Relaxed structures from a DFT study of the aqueous cleavage of the Si-N bond of Si(NH2)3-NHCH3 (a cluster model of SiCN) by HF2⁻; 3 further explicit waters

They can include metastable forms and fragments. Learned potentials proposed many of the starting structures.

The reactants' complex (1 C, 2 F, 17 H, 4 N, 3 O and 1 Si atoms, charge -1, singlet), relaxed in B3LYP-D4 in a continuum of water:
28
pbc="F F F"
C 1.612 -1.048 1.217
N 0.446 -0.624 0.393
Si 0.267 1.142 -0.021
N 0.02 1.874 1.512
N 1.649 1.454 -0.99
N -1.097 1.461 -0.961
F 0.276 -2.094 -1.829
F -1.831 -1.55 1.44
O 1.26 -0.23 -3.37
O -2.533 0.751 2.456
O -2.239 -2.423 -1.036
H 2.55 -0.797 0.704
H 1.567 -2.134 1.37
H 1.586 -0.548 2.194
H 0.446 -1.184 -0.509
H 0.643 1.625 2.281
H -0.124 2.884 1.52
H 2.559 1.133 -0.66
H 1.747 2.402 -1.357
H -1.119 1.268 -1.959
H -2.029 1.512 -0.557
H -0.443 -0.952 0.871
H 0.876 -0.99 -2.855
H 1.449 0.424 -2.662
H -2.344 -0.159 2.097
H -1.722 1.244 2.202
H -2.154 -2.114 -0.098
H -1.32 -2.326 -1.394

The products' complex (1 C, 2 F, 17 H, 4 N, 3 O and 1 Si atoms, charge -1, singlet), relaxed in B3LYP-D4 in a continuum of water:
28
pbc="F F F"
C -1.994 -0.799 -2.46
N -2.477 -0.521 -1.104
Si 0.888 0.11 1.252
N -0.406 1.159 1.818
N 1.352 0.149 -0.445
N 1.731 -1 2.332
F -0.298 -1.135 0.895
F 2.066 1.353 1.585
O -2.106 2.077 -0.268
O 0.212 2.324 -1.825
O 3.647 -2.351 0.826
H -1.017 -0.315 -2.609
H -1.878 -1.876 -2.681
H -2.691 -0.374 -3.2
H -1.834 -0.912 -0.41
H -1.194 0.681 2.252
H -0.118 1.933 2.415
H 2.325 0.391 -0.623
H 1.105 -0.672 -0.994
H 2.284 -0.568 3.071
H 1.169 -1.751 2.731
H -3.385 -0.964 -0.95
H -2.346 1.166 -0.622
H -1.488 1.85 0.478
H -0.666 2.376 -1.384
H 0.632 1.553 -1.352
H 3.538 -2.028 -0.08
H 2.95 -1.856 1.352

An intermediate (1 C, 2 F, 17 H, 4 N, 3 O and 1 Si atoms, charge -1, singlet), relaxed in B3LYP-D4 in a continuum of water:
28
pbc="F F F"
C -1.19 -1.238 -1.703
N -0.368 -0.718 -0.591
Si 0.634 1.04 -0.743
N 0.914 0.885 0.992
N 1.735 0.27 -1.831
N -0.848 1.84 -1.242
F -1.648 -0.527 1.881
F 1.532 2.514 -0.815
O 2.442 -1.323 1.588
O 0.01 -2.42 2.62
O -2.568 1.797 1.048
H -1.513 -2.269 -1.496
H -2.087 -0.617 -1.826
H -0.618 -1.227 -2.641
H 0.353 -1.413 -0.375
H 1.294 1.724 1.427
H 0.114 0.567 1.545
H 1.568 -0.627 -2.276
H 2.4 0.828 -2.359
H -0.718 2.78 -1.613
H -1.492 1.343 -1.853
H -0.949 -0.681 0.27
H 3.048 -1.092 2.307
H 1.965 -0.464 1.359
H 0.877 -2.097 2.293
H -0.631 -1.704 2.361
H -2.273 0.925 1.42
H -1.985 1.905 0.254
